Relaxed structures from a DFT study of AlCl4 adsorbed on Al/Co-terminated CoAl(110)

They can include metastable forms and reference structures, such as a clean host or a free molecule. Learned potentials proposed many of the starting structures, and made any amorphous part.

A slab (Al33Cl4Co32), relaxed in rev-vdW-DF2 with the first 32 atoms held:
69
Lattice="9.8332 0 0 -3.2777 9.2708 0 0 0 25" pbc="T T F"
Al 0 0 6
Co 2.458 0 6
Al 4.917 0 6
Co 7.375 0 6
Co -0.819 2.318 6
Al 1.639 2.318 6
Co 4.097 2.318 6
Al 6.555 2.318 6
Al -1.639 4.635 6
Co 0.819 4.635 6
Al 3.278 4.635 6
Co 5.736 4.635 6
Co -2.458 6.953 6
Al 0 6.953 6
Co 2.458 6.953 6
Al 4.917 6.953 6
Co 0.819 1.159 8.007
Al 3.278 1.159 8.007
Co 5.736 1.159 8.007
Al 8.194 1.159 8.007
Al 0 3.477 8.007
Co 2.458 3.477 8.007
Al 4.917 3.477 8.007
Co 7.375 3.477 8.007
Co -0.819 5.794 8.007
Al 1.639 5.794 8.007
Co 4.097 5.794 8.007
Al 6.555 5.794 8.007
Al -1.639 8.112 8.007
Co 0.819 8.112 8.007
Al 3.278 8.112 8.007
Co 5.736 8.112 8.007
Co 7.367 0.012 9.994
Co -0.813 2.323 10.007
Al 1.652 2.311 10.002
Co 4.117 2.318 9.994
Al 6.568 2.334 10.031
Al -1.631 4.628 10.003
Co 0.811 4.631 9.997
Al 3.282 4.638 10.024
Co 5.727 4.629 9.995
Co -2.452 6.96 9.991
Co 2.443 6.96 10.018
Al 4.908 6.958 10.004
Co -0.813 9.253 10.012
Al 1.613 9.268 10.023
Al 6.548 9.268 10.025
Al -0.002 6.949 10.059
Co 0.824 1.15 11.926
Co 2.464 3.482 11.923
Co 5.724 1.156 11.959
Co 7.388 3.549 11.984
Co -0.889 5.753 11.978
Co 4.141 5.82 11.995
Al 6.546 5.79 11.984
Co 5.731 8.051 11.987
Al 3.238 8.177 12.005
Al 3.263 1.204 12.076
Al 8.187 1.164 12.092
Al 0.088 3.41 12.131
Al 4.917 3.466 12.146
Al 1.638 5.76 12.061
Al -1.667 8.109 12.108
Co 0.806 8.102 12.081
Cl 4.508 7.268 13.832
Cl -1.251 4.388 13.863
Al 5.412 0.659 14.125
Cl 0.858 8.104 14.494
Cl 5.983 1.436 16.004

A slab (Al33Cl4Co32), relaxed in rev-vdW-DF2 with the first 32 atoms held:
69
Lattice="9.8332 0 0 -3.2777 9.2708 0 0 0 25" pbc="T T F"
Al 0 0 6
Co 2.458 0 6
Al 4.917 0 6
Co 7.375 0 6
Co -0.819 2.318 6
Al 1.639 2.318 6
Co 4.097 2.318 6
Al 6.555 2.318 6
Al -1.639 4.635 6
Co 0.819 4.635 6
Al 3.278 4.635 6
Co 5.736 4.635 6
Co -2.458 6.953 6
Al 0 6.953 6
Co 2.458 6.953 6
Al 4.917 6.953 6
Co 0.819 1.159 8.007
Al 3.278 1.159 8.007
Co 5.736 1.159 8.007
Al 8.194 1.159 8.007
Al 0 3.477 8.007
Co 2.458 3.477 8.007
Al 4.917 3.477 8.007
Co 7.375 3.477 8.007
Co -0.819 5.794 8.007
Al 1.639 5.794 8.007
Co 4.097 5.794 8.007
Al 6.555 5.794 8.007
Al -1.639 8.112 8.007
Co 0.819 8.112 8.007
Al 3.278 8.112 8.007
Co 5.736 8.112 8.007
Al -0.001 0.002 10.04
Co 2.46 0.003 9.983
Co -0.815 2.321 9.988
Al 1.639 2.317 10.003
Co 4.095 2.315 9.983
Al 6.56 2.322 10.002
Al -1.639 4.636 10.008
Co 0.818 4.63 9.988
Al 3.275 4.635 10.04
Co 5.719 4.647 10.003
Al -0.002 6.947 10.002
Co 2.473 6.943 10.017
Co 7.358 6.966 10.003
Al 1.64 9.27 10.008
Co 4.111 9.26 10.017
Al 4.915 6.954 10.081
Co 0.844 1.193 11.931
Co 5.746 1.171 11.914
Co 2.434 3.442 11.931
Co 7.368 3.488 11.929
Co -0.832 5.796 11.929
Co 0.811 8.098 11.915
Al 3.29 1.15 12.125
Al 8.195 1.208 12.089
Al 4.925 3.442 12.073
Al 1.593 5.776 12.089
Co 4.064 5.772 12.074
Al 6.574 5.781 12.082
Al -1.604 8.116 12.073
Al 3.253 8.13 12.123
Co 5.746 8.151 12.074
Al -0.017 3.489 12.156
Cl 4.058 5.423 14.411
Cl 6.073 8.276 14.411
Cl 2.647 8.558 14.903
Al 4.35 7.354 15.444
Cl 4.726 7.09 17.483

A slab (Al33Cl4Co32), relaxed in rev-vdW-DF2 with the first 32 atoms held:
69
Lattice="9.8332 0 0 -3.2777 9.2708 0 0 0 25" pbc="T T F"
Al 0 0 6
Co 2.458 0 6
Al 4.917 0 6
Co 7.375 0 6
Co -0.819 2.318 6
Al 1.639 2.318 6
Co 4.097 2.318 6
Al 6.555 2.318 6
Al -1.639 4.635 6
Co 0.819 4.635 6
Al 3.278 4.635 6
Co 5.736 4.635 6
Co -2.458 6.953 6
Al 0 6.953 6
Co 2.458 6.953 6
Al 4.917 6.953 6
Co 0.819 1.159 8.007
Al 3.278 1.159 8.007
Co 5.736 1.159 8.007
Al 8.194 1.159 8.007
Al 0 3.477 8.007
Co 2.458 3.477 8.007
Al 4.917 3.477 8.007
Co 7.375 3.477 8.007
Co -0.819 5.794 8.007
Al 1.639 5.794 8.007
Co 4.097 5.794 8.007
Al 6.555 5.794 8.007
Al -1.639 8.112 8.007
Co 0.819 8.112 8.007
Al 3.278 8.112 8.007
Co 5.736 8.112 8.007
Al 0.002 0 10.04
Co 2.459 0.006 9.988
Al 4.917 0 10.008
Co -0.818 2.32 9.983
Al 1.639 2.318 10.003
Co 4.092 2.315 9.988
Al 6.551 2.314 10.002
Co 0.818 4.633 9.983
Al 3.278 4.633 10.04
Co 5.722 4.646 10.017
Al 8.193 4.636 10.008
Co 2.475 6.941 10.003
Al 0.002 6.959 10.002
Co 7.36 6.963 10.017
Co 4.114 9.259 10.003
Al 4.918 6.952 10.081
Co 5.743 1.148 11.928
Co 0.844 1.194 11.931
Co 2.434 3.442 11.931
Co 7.365 3.465 11.915
Co -0.811 5.808 11.915
Co 0.832 8.109 11.928
Al 8.186 1.193 12.073
Al 4.916 3.428 12.089
Al -0.012 3.485 12.126
Al 1.604 5.79 12.073
Co 4.087 5.755 12.074
Al 6.581 5.776 12.124
Al -1.593 8.129 12.089
Al 3.259 8.125 12.082
Co 5.769 8.134 12.074
Al 3.295 1.147 12.155
Cl 3.759 5.632 14.41
Cl 5.775 8.484 14.41
Cl 7.183 5.349 14.917
Al 5.479 6.554 15.448
Cl 5.088 6.831 17.483

A slab (Al33Cl4Co32), relaxed in rev-vdW-DF2 with the first 32 atoms held:
69
Lattice="9.8332 0 0 -3.2777 9.2708 0 0 0 25" pbc="T T F"
Al 0 0 6
Co 2.458 0 6
Al 4.917 0 6
Co 7.375 0 6
Co -0.819 2.318 6
Al 1.639 2.318 6
Co 4.097 2.318 6
Al 6.555 2.318 6
Al -1.639 4.635 6
Co 0.819 4.635 6
Al 3.278 4.635 6
Co 5.736 4.635 6
Co -2.458 6.953 6
Al 0 6.953 6
Co 2.458 6.953 6
Al 4.917 6.953 6
Co 0.819 1.159 8.007
Al 3.278 1.159 8.007
Co 5.736 1.159 8.007
Al 8.194 1.159 8.007
Al 0 3.477 8.007
Co 2.458 3.477 8.007
Al 4.917 3.477 8.007
Co 7.375 3.477 8.007
Co -0.819 5.794 8.007
Al 1.639 5.794 8.007
Co 4.097 5.794 8.007
Al 6.555 5.794 8.007
Al -1.639 8.112 8.007
Co 0.819 8.112 8.007
Al 3.278 8.112 8.007
Co 5.736 8.112 8.007
Al -0.001 0.001 10.008
Co 7.361 0.011 10.017
Al 1.641 2.323 10.002
Co 4.114 2.305 10.003
Co 8.999 2.327 10.017
Al -1.637 4.635 10.04
Co 0.821 4.641 9.988
Al 3.278 4.635 10.008
Co 5.753 4.624 10.003
Al 4.912 6.949 10.002
Co -2.456 6.956 9.983
Al 0 6.953 10.003
Co 2.454 6.95 9.988
Co -0.821 9.268 9.983
Al 1.64 9.269 10.04
Al 6.557 2.317 10.081
Co 0.828 1.172 11.915
Co 2.471 3.474 11.929
Co -0.795 5.829 11.931
Co 4.104 5.783 11.929
Co 0.795 8.077 11.931
Co 5.726 8.1 11.915
Co 5.727 1.12 12.075
Al 8.22 1.141 12.123
Al 3.243 1.155 12.073
Al 0.046 3.494 12.09
Al 4.898 3.49 12.082
Co 7.409 3.498 12.075
Al 6.548 5.828 12.073
Al -1.651 8.12 12.126
Al 3.277 8.063 12.089
Al 1.656 5.782 12.155
Cl 5.397 0.998 14.411
Cl 7.412 3.852 14.411
Cl 8.821 0.72 14.914
Al 7.116 1.923 15.448
Cl 6.729 2.194 17.485

A slab (Al33Cl4Co32), relaxed in rev-vdW-DF2 with the first 32 atoms held:
69
Lattice="9.8332 0 0 -3.2777 9.2708 0 0 0 25" pbc="T T F"
Al 0 0 6
Co 2.458 0 6
Al 4.917 0 6
Co 7.375 0 6
Co -0.819 2.318 6
Al 1.639 2.318 6
Co 4.097 2.318 6
Al 6.555 2.318 6
Al -1.639 4.635 6
Co 0.819 4.635 6
Al 3.278 4.635 6
Co 5.736 4.635 6
Co -2.458 6.953 6
Al 0 6.953 6
Co 2.458 6.953 6
Al 4.917 6.953 6
Co 0.819 1.159 8.007
Al 3.278 1.159 8.007
Co 5.736 1.159 8.007
Al 8.194 1.159 8.007
Al 0 3.477 8.007
Co 2.458 3.477 8.007
Al 4.917 3.477 8.007
Co 7.375 3.477 8.007
Co -0.819 5.794 8.007
Al 1.639 5.794 8.007
Co 4.097 5.794 8.007
Al 6.555 5.794 8.007
Al -1.639 8.112 8.007
Co 0.819 8.112 8.007
Al 3.278 8.112 8.007
Co 5.736 8.112 8.007
Al 0 0 10.008
Al 4.914 0 10.04
Co 7.357 0.011 10.003
Al 1.636 2.312 10.002
Co 4.112 2.308 10.017
Co 8.997 2.33 10.003
Al -1.64 4.638 10.04
Co 0.821 4.638 9.983
Al 3.279 4.634 10.008
Co 5.75 4.625 10.017
Co -2.454 6.956 9.988
Al 0 6.953 10.003
Co 2.456 6.95 9.983
Al 4.921 6.957 10.002
Co -0.821 9.265 9.988
Al 6.554 2.319 10.081
Co 0.806 1.162 11.928
Co 2.45 3.463 11.915
Co -0.795 5.829 11.931
Co 4.107 5.807 11.915
Co 0.795 8.077 11.931
Co 5.729 8.123 11.928
Al 3.232 1.141 12.089
Co 5.702 1.137 12.074
Al 8.213 1.145 12.082
Al 0.034 3.481 12.073
Al 4.891 3.495 12.124
Co 7.384 3.515 12.074
Al 1.651 5.786 12.125
Al 6.556 5.843 12.089
Al 3.285 8.078 12.073
Al -1.656 8.124 12.155
Cl 5.698 0.784 14.41
Cl 7.712 3.638 14.41
Cl 4.287 3.917 14.907
Al 5.991 2.715 15.445
Cl 6.374 2.444 17.483

A slab (Al33Cl4Co32), relaxed in rev-vdW-DF2 with the first 32 atoms held:
69
Lattice="9.8332 0 0 -3.2777 9.2708 0 0 0 25" pbc="T T F"
Al 0 0 6
Co 2.458 0 6
Al 4.917 0 6
Co 7.375 0 6
Co -0.819 2.318 6
Al 1.639 2.318 6
Co 4.097 2.318 6
Al 6.555 2.318 6
Al -1.639 4.635 6
Co 0.819 4.635 6
Al 3.278 4.635 6
Co 5.736 4.635 6
Co -2.458 6.953 6
Al 0 6.953 6
Co 2.458 6.953 6
Al 4.917 6.953 6
Co 0.819 1.159 8.007
Al 3.278 1.159 8.007
Co 5.736 1.159 8.007
Al 8.194 1.159 8.007
Al 0 3.477 8.007
Co 2.458 3.477 8.007
Al 4.917 3.477 8.007
Co 7.375 3.477 8.007
Co -0.819 5.794 8.007
Al 1.639 5.794 8.007
Co 4.097 5.794 8.007
Al 6.555 5.794 8.007
Al -1.639 8.112 8.007
Co 0.819 8.112 8.007
Al 3.278 8.112 8.007
Co 5.736 8.112 8.007
Co 2.446 0.012 9.997
Al 4.917 0.002 9.994
Co -0.795 2.311 10.003
Al 1.649 2.327 10.018
Co 4.092 2.333 10.006
Al 6.567 2.31 9.979
Co 0.834 4.627 10.021
Co 5.72 4.635 10.006
Al 8.192 4.634 9.994
Co 2.471 6.942 10.021
Al 4.911 6.94 10.018
Al -0.005 6.957 9.984
Co 7.36 6.961 9.998
Co 4.112 9.25 10.003
Al 3.278 4.636 10.077
Al -3.271 9.266 10.056
Co 5.798 1.168 11.9
Co 7.387 3.415 11.9
Co -0.795 5.812 11.9
Co 0.811 8.084 11.9
Co 0.944 1.187 11.99
Co 5.751 7.986 11.989
Al 3.404 1.096 12.082
Al 8.234 1.131 12.078
Co 2.493 3.422 12.096
Al 4.975 3.435 12.114
Al -0.083 3.536 12.098
Al 6.657 5.696 12.082
Al 1.615 5.811 12.13
Co 4.16 5.78 12.096
Al -1.627 8.104 12.121
Al 3.194 8.17 12.098
Cl 1.21 2.493 13.872
Cl 4.609 7.3 13.872
Al 3.321 4.605 14.092
Cl 1.742 5.723 15.074
Cl 4.641 3.672 15.475

A slab (Al33Cl4Co32), relaxed in rev-vdW-DF2 with the first 32 atoms held:
69
Lattice="9.8332 0 0 -3.2777 9.2708 0 0 0 25" pbc="T T F"
Al 0 0 6
Co 2.458 0 6
Al 4.917 0 6
Co 7.375 0 6
Co -0.819 2.318 6
Al 1.639 2.318 6
Co 4.097 2.318 6
Al 6.555 2.318 6
Al -1.639 4.635 6
Co 0.819 4.635 6
Al 3.278 4.635 6
Co 5.736 4.635 6
Co -2.458 6.953 6
Al 0 6.953 6
Co 2.458 6.953 6
Al 4.917 6.953 6
Co 0.819 1.159 8.007
Al 3.278 1.159 8.007
Co 5.736 1.159 8.007
Al 8.194 1.159 8.007
Al 0 3.477 8.007
Co 2.458 3.477 8.007
Al 4.917 3.477 8.007
Co 7.375 3.477 8.007
Co -0.819 5.794 8.007
Al 1.639 5.794 8.007
Co 4.097 5.794 8.007
Al 6.555 5.794 8.007
Al -1.639 8.112 8.007
Co 0.819 8.112 8.007
Al 3.278 8.112 8.007
Co 5.736 8.112 8.007
Co 2.437 0.012 9.996
Al 4.908 0.006 9.982
Co -0.811 2.3 10.006
Co 4.088 2.335 10.006
Al 6.556 2.318 9.993
Al -1.629 4.63 9.982
Co 0.841 4.624 9.996
Al 3.289 4.644 10.018
Co 5.727 4.643 10.014
Al 0 6.953 9.998
Co 2.477 6.951 10.008
Co 7.357 6.955 10.007
Co 4.106 9.263 10.015
Al 6.544 9.262 10.018
Al 1.639 2.317 10.059
Al 4.917 6.953 10.074
Co 5.699 1.134 11.899
Co 7.413 3.501 11.899
Co -0.822 5.755 11.906
Co 0.822 8.15 11.906
Co 0.816 1.042 11.993
Co 2.463 3.593 11.992
Al 3.265 1.173 12.101
Al 8.084 1.228 12.103
Al 5.028 3.407 12.103
Al 0.013 3.462 12.101
Co 4.061 5.795 12.093
Al 6.598 5.768 12.113
Al 1.558 5.874 12.081
Al -1.558 8.031 12.081
Al 3.236 8.137 12.116
Co 5.773 8.111 12.093
Cl 9.504 0.348 13.879
Cl 3.606 4.286 13.88
Al 4.917 6.954 14.097
Cl 6.42 6.013 15.299
Cl 3.393 7.904 15.271
